Relaxed structures: Fm-3m Pt(111) on C2/c PrNbO4(010)

13 cells of Pt(111) on 3 of PrNbO4(010), with [2-31] along [100]; the film is strained by +0.6% and −2.7% in the plane and +1.6% along its normal. The learned potential PET-MAD placed the film on the substrate, for up to three pairs of terminations. DFT then relaxed up to 6 Å on each side of the interface, with the rest of the substrate held and the rest of the film rigid, and the same atoms of each slab alone.

The interface (Nb24O96Pr24Pt78), relaxed in r2SCAN+rVV10:
222
Lattice="-4.8233 5.4778 0 -10.7467 -5.4778 0 0 0 50.4" pbc="T T F"
O -10.426 -4.409 7.466
O -13.297 -1.049 7.465
O -8.107 -1.049 7.465
O -2.917 -1.049 7.465
O -10.059 1.069 7.466
O -4.869 1.069 7.466
Pr -11.864 -2.734 8.34
Pr -6.674 -2.734 8.34
Pr -6.308 2.744 8.34
Nb -14.275 0.007 8.583
Nb -9.085 0.007 8.583
Nb -3.895 0.007 8.583
O -10.306 -1.263 9.388
O -5.116 -1.263 9.388
O -13.045 1.27 9.388
O -7.855 1.27 9.388
O -2.665 1.27 9.388
O -4.75 4.215 9.388
O -10.895 -4.149 10.187
O -12.824 -1.324 10.187
O -7.634 -1.324 10.187
O -10.528 1.328 10.187
O -5.338 1.328 10.187
O -7.267 4.154 10.187
Nb -11.677 0.003 10.968
Nb -6.487 0.003 10.968
Nb -1.297 0.003 10.968
Pr -9.264 -2.735 11.28
Pr -8.897 2.743 11.28
Pr -3.707 2.743 11.28
O -10.498 -0.818 12.137
O -5.308 -0.818 12.137
O -12.862 0.819 12.135
O -7.672 0.819 12.135
O -2.482 0.819 12.135
O -4.941 4.66 12.137
O -10.666 -3.567 13.184
O -13.056 -1.91 13.184
O -7.866 -1.91 13.184
O -10.299 1.91 13.184
O -5.109 1.91 13.184
O -7.499 3.568 13.184
Pr -14.272 0 14.07
Pr -9.082 0 14.07
Pr -3.893 0 14.07
Nb -11.861 -2.739 14.33
Nb -6.671 -2.739 14.33
Nb -6.304 2.739 14.33
O -10.753 -1.425 15.165
O -5.563 -1.425 15.165
O -12.602 1.425 15.165
O -7.412 1.425 15.165
O -2.222 1.425 15.165
O -5.196 4.053 15.165
O -10.374 -4.053 15.911
O -13.348 -1.425 15.911
O -8.158 -1.425 15.911
O -2.968 -1.425 15.911
O -10.007 1.425 15.911
O -4.817 1.425 15.911
Nb -9.266 -2.739 16.746
Nb -8.899 2.739 16.746
Nb -3.709 2.739 16.746
Pr -11.677 0 17.005
Pr -6.487 0 17.005
Pr -1.297 0 17.005
O -8.071 -3.567 17.892
O -10.461 -1.91 17.892
O -5.271 -1.91 17.892
O -7.704 1.91 17.892
O -2.514 1.91 17.892
O -4.904 3.568 17.892
O -10.644 -4.649 18.872
O -13.078 -0.829 18.872
O -7.888 -0.829 18.872
O -2.698 -0.829 18.872
O -10.277 0.829 18.872
O -5.087 0.829 18.872
Pr -11.861 -2.739 19.759
Pr -6.671 -2.739 19.759
Pr -6.304 2.739 19.759
Nb -14.272 0 20.018
Nb -9.082 0 20.018
Nb -3.893 0 20.018
O -8.341 -4.164 20.853
O -10.19 -1.314 20.853
O -5 -1.314 20.853
O -7.975 1.314 20.853
O -2.785 1.314 20.853
O -4.634 4.164 20.853
O -10.936 -4.164 21.6
O -12.785 -1.314 21.6
O -7.595 -1.314 21.6
O -10.57 1.314 21.6
O -5.38 1.314 21.6
O -7.229 4.164 21.6
Nb -11.677 0 22.435
Nb -6.487 0 22.435
Nb -1.297 0 22.435
Pr -9.266 -2.739 22.694
Pr -8.899 2.739 22.694
Pr -3.709 2.739 22.694
O -10.483 -0.829 23.581
O -5.293 -0.829 23.581
O -12.872 0.829 23.581
O -7.682 0.829 23.581
O -2.492 0.829 23.581
O -4.926 4.649 23.581
O -10.692 -3.57 24.573
O -13.027 -1.919 24.577
O -7.867 -1.898 24.576
O -10.327 1.902 24.571
O -5.162 1.933 24.569
O -7.497 3.588 24.57
Pr -14.274 -0.015 25.439
Pr -3.915 0.034 25.436
Pr -9.093 0.005 25.451
Nb -6.682 -2.738 25.739
Nb -11.853 -2.74 25.764
Nb -6.336 2.754 25.757
O -7.905 -4.023 26.515
O -5.483 -1.426 26.494
O -10.607 -1.494 26.573
O -7.603 1.527 26.564
O -2.371 1.501 26.576
O -5.093 4.012 26.565
O -10.573 -4.053 27.233
O -2.822 -1.387 27.241
O -13.145 -1.466 27.267
O -7.97 -1.505 27.314
O -10.249 1.543 27.305
O -5.073 1.501 27.251
Nb -3.743 2.761 27.929
Nb -9.188 -2.907 27.964
Nb -9.044 2.959 27.962
Pr -11.539 -0.122 28.494
Pr -1.333 0.028 28.486
Pr -6.697 0.182 28.49
O -8.448 -4.139 29.149
O -4.995 -1.297 29.133
O -10.02 -1.877 29.236
O -3.013 1.613 29.188
O -8.237 1.912 29.23
O -4.513 3.896 29.181
Pt -11.302 -4.387 31.343
Pt -2.234 -1.067 31.313
Pt -4.974 -0.714 31.258
Pt -13.387 0.698 31.254
Pt -3.278 1.456 31.279
Pt -4.339 4.004 31.277
Pt -9.628 -2.22 31.381
Pt -12.321 -1.841 31.357
Pt -7.768 -0.233 31.358
Pt -10.617 0.29 31.393
Pt -6.037 1.863 31.362
Pt -8.74 2.242 31.374
Pt -6.802 -2.713 31.452
Pt -13.668 -0.771 33.535
Pt -9.87 -3.74 33.648
Pt -3.611 0.013 33.565
Pt -4.609 2.553 33.62
Pt -5.303 -2.129 33.655
Pt -8.118 -1.68 33.684
Pt -10.907 -1.237 33.715
Pt -0.855 -0.411 33.651
Pt -6.338 0.4 33.659
Pt -9.111 0.84 33.69
Pt -11.917 1.278 33.709
Pt -1.879 2.126 33.656
Pt -7.368 2.939 33.678
Pt -8.35 -3.21 35.946
Pt -11.122 -2.801 35.946
Pt -3.825 -1.515 35.904
Pt -6.582 -1.117 35.917
Pt -9.365 -0.683 35.934
Pt -12.153 -0.264 35.931
Pt -14.905 0.168 35.894
Pt -2.118 0.585 35.909
Pt -4.843 1.011 35.912
Pt -7.608 1.417 35.943
Pt -3.134 3.141 35.886
Pt -5.884 3.533 35.923
Pt -10.386 1.842 35.952
Pt -11.299 -4.342 38.187
Pt -6.795 -2.656 38.187
Pt -9.561 -2.235 38.187
Pt -12.328 -1.814 38.187
Pt -2.29 -0.971 38.187
Pt -5.057 -0.55 38.187
Pt -7.823 -0.128 38.187
Pt -10.59 0.293 38.187
Pt -13.356 0.714 38.187
Pt -3.319 1.557 38.187
Pt -6.085 1.979 38.187
Pt -8.852 2.4 38.187
Pt -4.347 4.085 38.187
Pt -9.797 -3.788 40.472
Pt -12.563 -3.367 40.472
Pt -5.293 -2.103 40.472
Pt -8.059 -1.681 40.472
Pt -10.825 -1.26 40.472
Pt -13.592 -0.838 40.472
Pt -3.555 0.004 40.472
Pt -6.321 0.426 40.472
Pt -9.088 0.847 40.472
Pt -11.854 1.268 40.472
Pt -4.583 2.533 40.472
Pt -7.349 2.954 40.472
Pt -5.612 5.061 40.472
Pt -8.296 -3.228 42.798
Pt -11.062 -2.806 42.798
Pt -3.791 -1.542 42.798
Pt -6.558 -1.121 42.798
Pt -9.324 -0.699 42.798
Pt -12.09 -0.278 42.798
Pt -14.857 0.143 42.798
Pt -2.053 0.565 42.798
Pt -4.82 0.986 42.798
Pt -7.586 1.408 42.798
Pt -10.352 1.829 42.798
Pt -3.082 3.093 42.798
Pt -5.848 3.514 42.798

The strained slab of Fm-3m Pt(111) alone (Pt78), relaxed in r2SCAN+rVV10:
78
Lattice="-4.8233 5.4778 0 -10.7467 -5.4778 0 0 0 25.6" pbc="T T F"
Pt -8.866 -4.52 7.124
Pt -11.633 -4.099 7.124
Pt -7.128 -2.413 7.125
Pt -9.895 -1.992 7.125
Pt -12.661 -1.57 7.124
Pt -2.624 -0.728 7.125
Pt -5.39 -0.306 7.125
Pt -8.157 0.115 7.125
Pt -10.923 0.536 7.125
Pt -3.652 1.801 7.125
Pt -6.419 2.222 7.125
Pt -9.185 2.643 7.125
Pt -4.681 4.329 7.125
Pt -10.122 -3.578 9.424
Pt -5.618 -1.893 9.424
Pt -8.385 -1.471 9.424
Pt -11.151 -1.05 9.424
Pt -13.917 -0.629 9.424
Pt -1.114 -0.207 9.424
Pt -3.88 0.214 9.424
Pt -6.646 0.636 9.424
Pt -9.413 1.057 9.424
Pt -12.18 1.478 9.424
Pt -2.142 2.321 9.424
Pt -4.908 2.742 9.424
Pt -7.675 3.164 9.424
Pt -10.354 -5.141 11.684
Pt -8.616 -3.033 11.684
Pt -11.383 -2.612 11.684
Pt -4.112 -1.348 11.684
Pt -6.878 -0.927 11.684
Pt -9.645 -0.505 11.684
Pt -12.411 -0.084 11.684
Pt -2.374 0.759 11.684
Pt -5.14 1.18 11.684
Pt -7.907 1.602 11.684
Pt -10.673 2.023 11.684
Pt -3.402 3.287 11.684
Pt -6.169 3.708 11.684
Pt -11.603 -4.168 13.943
Pt -7.099 -2.482 13.943
Pt -9.865 -2.061 13.943
Pt -12.631 -1.64 13.943
Pt -2.594 -0.797 13.943
Pt -5.361 -0.375 13.943
Pt -8.127 0.046 13.943
Pt -10.893 0.467 13.943
Pt -13.66 0.889 13.943
Pt -3.623 1.731 13.943
Pt -6.389 2.153 13.943
Pt -9.156 2.574 13.943
Pt -4.651 4.26 13.943
Pt -10.101 -3.614 16.228
Pt -5.596 -1.928 16.228
Pt -8.363 -1.507 16.228
Pt -11.129 -1.086 16.228
Pt -13.896 -0.664 16.228
Pt -1.092 -0.243 16.228
Pt -3.858 0.179 16.228
Pt -6.625 0.6 16.228
Pt -9.391 1.021 16.228
Pt -12.158 1.443 16.228
Pt -2.12 2.285 16.228
Pt -4.887 2.707 16.228
Pt -7.653 3.128 16.228
Pt -10.337 -5.16 18.554
Pt -8.599 -3.053 18.554
Pt -11.366 -2.632 18.554
Pt -4.095 -1.368 18.554
Pt -6.861 -0.946 18.554
Pt -9.628 -0.525 18.554
Pt -12.394 -0.104 18.554
Pt -2.357 0.739 18.554
Pt -5.123 1.16 18.554
Pt -7.89 1.582 18.554
Pt -10.656 2.003 18.554
Pt -3.385 3.267 18.554
Pt -6.152 3.689 18.554
